Relaxed structures: R-3m RbDyO2(10-14) on P63/mmc MoSe2(0001)

3 cells of RbDyO2(10-14) on 8 of MoSe2(0001), with [1-210] along [11-20]; the film is strained by +0.4% and −4.5% in the plane and +1.1% along its normal. The learned potential PET-MAD placed the film on the substrate, for up to three pairs of terminations. DFT then relaxed up to 6 Å on each side of the interface, with the rest of the substrate held and the rest of the film rigid, and the same atoms of each slab alone.

The interface (24 Dy, 32 Mo, 48 O, 24 Rb and 64 Se atoms), relaxed in r2SCAN+rVV10:
192
Lattice="3.31 0 0 0 22.9321 0 0 0 60.48" pbc="T T F"
Se 1.66 0.955 7.733
Se 0.005 3.822 7.733
Se 1.66 6.688 7.733
Se 0.005 9.555 7.733
Se 1.66 12.421 7.733
Se 0.005 15.288 7.733
Se 1.66 18.154 7.733
Se 0.005 21.021 7.733
Mo 0.003 1.91 9.387
Mo 1.658 4.777 9.387
Mo 0.003 7.643 9.387
Mo 1.658 10.51 9.387
Mo 0.003 13.376 9.387
Mo 1.658 16.243 9.387
Mo 0.003 19.109 9.387
Mo 1.658 21.976 9.387
Se 1.657 0.954 11.036
Se 0.002 3.82 11.036
Se 1.657 6.687 11.036
Se 0.002 9.553 11.036
Se 1.657 12.42 11.036
Se 0.002 15.286 11.036
Se 1.657 18.153 11.036
Se 0.002 21.02 11.036
Se 0 1.911 14.321
Se 1.655 4.777 14.321
Se 0 7.644 14.321
Se 1.655 10.51 14.321
Se 0 13.377 14.321
Se 1.655 16.244 14.321
Se 0 19.11 14.321
Se 1.655 21.977 14.321
Mo 1.655 0.956 15.98
Mo 0 3.822 15.98
Mo 1.655 6.688 15.98
Mo 0 9.555 15.98
Mo 1.655 12.422 15.98
Mo 0 15.288 15.98
Mo 1.655 18.155 15.98
Mo 0 21.021 15.98
Se 0 1.911 17.64
Se 1.655 4.777 17.64
Se 0 7.644 17.64
Se 1.655 10.51 17.64
Se 0 13.377 17.64
Se 1.655 16.244 17.64
Se 0 19.11 17.64
Se 1.655 21.977 17.64
Se 1.655 0.956 20.884
Se 0 3.822 20.884
Se 1.655 6.688 20.884
Se 0 9.555 20.884
Se 1.655 12.422 20.884
Se 0 15.288 20.884
Se 1.655 18.155 20.884
Se 0 21.021 20.884
Mo 0 1.911 22.543
Mo 1.655 4.777 22.543
Mo 0 7.644 22.543
Mo 1.655 10.51 22.543
Mo 0 13.377 22.543
Mo 1.655 16.244 22.543
Mo 0 19.11 22.543
Mo 1.655 21.977 22.543
Se 1.655 0.956 24.203
Se 0 3.822 24.203
Se 1.655 6.688 24.203
Se 0 9.555 24.203
Se 1.655 12.422 24.203
Se 0 15.288 24.203
Se 1.655 18.155 24.203
Se 0 21.021 24.203
Se 1.658 4.766 27.422
Se 0.001 7.664 27.402
Se 1.658 10.549 27.425
Se 0.008 1.908 27.458
Se 0.01 13.411 27.48
Se 1.669 16.274 27.521
Se 0.015 19.117 27.535
Se 1.667 21.97 27.504
Mo 1.664 0.976 29.126
Mo 0.004 3.834 29.096
Mo 1.655 6.691 29.05
Mo 0.002 9.578 29.068
Mo 1.663 12.429 29.12
Mo 0.014 15.297 29.163
Mo 1.67 18.175 29.198
Mo 0.014 21.035 29.175
Se 1.657 4.807 30.745
Se 3.308 7.648 30.686
Se 0.008 1.953 30.777
Se 1.658 10.5 30.752
Se 0.01 13.354 30.798
Se 1.672 16.25 30.824
Se 1.669 22.016 30.811
Se 0.015 19.134 30.859
Rb 0.11 0.243 33.873
Rb 0.1 15.532 33.868
O 1.775 2.63 34.031
Rb 0.136 7.915 34.012
O 1.766 17.905 34.036
O 1.778 10.275 34.091
Dy 0.121 4.066 34.309
Dy 0.121 11.715 34.329
Dy 0.112 19.342 34.305
O 1.777 5.629 34.47
O 1.773 13.277 34.464
O 1.768 20.908 34.451
O 0.12 4.188 36.498
O 0.119 11.847 36.511
O 0.115 19.48 36.498
Rb 1.773 1.847 36.729
Dy 1.775 5.754 36.748
Dy 1.773 13.417 36.746
Rb 1.771 17.143 36.734
Dy 1.77 21.047 36.738
Rb 1.776 9.514 36.768
O 0.12 7.253 37.015
O 0.118 14.905 37.017
O 0.116 22.541 37.011
O 1.773 5.792 39.07
O 1.773 13.436 39.07
O 1.773 21.08 39.07
Rb 0.118 3.501 39.331
Dy 0.118 7.321 39.329
Rb 0.118 11.145 39.331
Dy 0.118 14.965 39.329
Rb 0.118 18.789 39.331
Dy 0.118 22.609 39.329
O 1.772 1.207 39.591
O 1.772 8.851 39.591
O 1.772 16.495 39.591
O 0.118 7.377 41.651
O 0.118 15.021 41.651
O 0.118 22.665 41.651
Dy 1.773 1.262 41.909
Rb 1.773 5.086 41.912
Dy 1.773 8.906 41.909
Rb 1.773 12.73 41.912
Dy 1.773 16.55 41.909
Rb 1.773 20.374 41.912
O 0.117 2.792 42.172
O 0.117 10.435 42.172
O 0.117 18.08 42.172
O 1.773 1.318 44.231
O 1.773 8.962 44.231
O 1.773 16.606 44.231
Dy 0.118 2.847 44.49
Rb 0.118 6.671 44.492
Dy 0.118 10.491 44.49
Rb 0.118 14.315 44.492
Dy 0.118 18.135 44.49
Rb 0.118 21.959 44.492
O 1.772 4.376 44.753
O 1.772 12.02 44.753
O 1.772 19.664 44.753
O 0.118 2.902 46.812
O 0.118 10.546 46.812
O 0.118 18.19 46.812
Rb 1.773 0.612 47.073
Dy 1.773 4.431 47.071
Rb 1.773 8.256 47.073
Dy 1.773 12.075 47.071
Rb 1.773 15.9 47.073
Dy 1.773 19.719 47.071
O 0.117 5.961 47.333
O 0.117 13.605 47.333
O 0.117 21.249 47.333
O 1.772 4.49 49.383
O 1.772 12.134 49.383
O 1.772 19.778 49.383
Rb 0.121 2.259 49.69
Dy 0.118 5.976 49.68
Rb 0.121 9.903 49.69
Dy 0.118 13.62 49.68
Rb 0.121 17.547 49.69
Dy 0.118 21.264 49.68
O 1.772 7.537 49.898
O 1.772 15.181 49.898
O 1.772 22.825 49.898
O 0.117 6.118 51.982
O 0.117 13.762 51.982
O 0.117 21.406 51.982
Dy 1.772 0.061 52.092
Dy 1.772 7.705 52.092
Dy 1.772 15.349 52.092
O 0.117 1.49 52.367
O 0.117 9.134 52.367
O 0.117 16.778 52.367
Rb 1.782 3.839 52.677
Rb 1.782 11.483 52.677
Rb 1.782 19.127 52.677

The strained slab of R-3m RbDyO2(10-14) alone (24 Dy, 48 O and 24 Rb atoms), relaxed in r2SCAN+rVV10:
96
Lattice="3.31 0 0 0 22.9321 0 0 0 32" pbc="T T F"
Rb 0.122 0.219 6.603
Rb 0.122 7.862 6.601
Rb 0.12 15.507 6.606
O 1.775 2.574 6.858
O 1.775 10.218 6.858
O 1.775 17.863 6.859
Dy 0.12 4.005 7.142
Dy 0.12 11.648 7.142
Dy 0.12 19.294 7.142
O 1.775 5.585 7.237
O 1.775 13.229 7.237
O 1.775 20.874 7.237
O 0.12 4.166 9.31
O 0.12 11.81 9.311
O 0.12 19.454 9.31
Rb 1.776 1.815 9.547
Dy 1.775 5.74 9.536
Rb 1.775 9.459 9.547
Dy 1.775 13.384 9.536
Rb 1.776 17.104 9.547
Dy 1.775 21.028 9.536
O 0.12 7.225 9.807
O 0.12 14.869 9.806
O 0.12 22.513 9.807
O 1.775 5.759 11.867
O 1.775 13.403 11.867
O 1.775 21.047 11.867
Rb 0.12 3.468 12.128
Dy 0.12 7.288 12.126
Rb 0.12 11.112 12.128
Dy 0.12 14.932 12.126
Rb 0.12 18.756 12.128
Dy 0.12 22.576 12.126
O 1.774 1.173 12.388
O 1.774 8.817 12.388
O 1.774 16.461 12.388
O 0.12 7.343 14.447
O 0.12 14.987 14.447
O 0.12 22.631 14.447
Dy 1.775 1.228 14.706
Rb 1.775 5.053 14.709
Dy 1.775 8.872 14.706
Rb 1.775 12.697 14.709
Dy 1.775 16.516 14.706
Rb 1.775 20.341 14.709
O 0.119 2.758 14.969
O 0.119 10.402 14.969
O 0.119 18.046 14.969
O 1.775 1.284 17.028
O 1.775 8.928 17.028
O 1.775 16.572 17.028
Dy 0.12 2.813 17.287
Rb 0.12 6.637 17.289
Dy 0.12 10.457 17.287
Rb 0.12 14.281 17.289
Dy 0.12 18.101 17.287
Rb 0.12 21.925 17.289
O 1.774 4.343 17.55
O 1.774 11.987 17.55
O 1.774 19.631 17.55
O 0.12 2.869 19.609
O 0.12 10.513 19.609
O 0.12 18.157 19.609
Rb 1.775 0.578 19.87
Dy 1.775 4.398 19.868
Rb 1.775 8.222 19.87
Dy 1.775 12.042 19.868
Rb 1.775 15.866 19.87
Dy 1.775 19.686 19.868
O 0.119 5.928 20.13
O 0.119 13.572 20.13
O 0.119 21.216 20.13
O 1.774 4.456 22.18
O 1.774 12.101 22.18
O 1.774 19.744 22.18
Rb 0.123 2.226 22.486
Dy 0.12 5.942 22.477
Rb 0.123 9.87 22.486
Dy 0.12 13.586 22.477
Rb 0.123 17.514 22.486
Dy 0.12 21.231 22.477
O 1.774 7.504 22.695
O 1.774 15.148 22.695
O 1.774 22.792 22.695
O 0.119 6.084 24.779
O 0.119 13.728 24.779
O 0.119 21.372 24.779
Dy 1.774 0.028 24.888
Dy 1.774 7.672 24.888
Dy 1.774 15.316 24.888
O 0.119 1.457 25.164
O 0.119 9.101 25.164
O 0.119 16.745 25.164
Rb 1.784 3.806 25.474
Rb 1.784 11.45 25.474
Rb 1.784 19.094 25.474
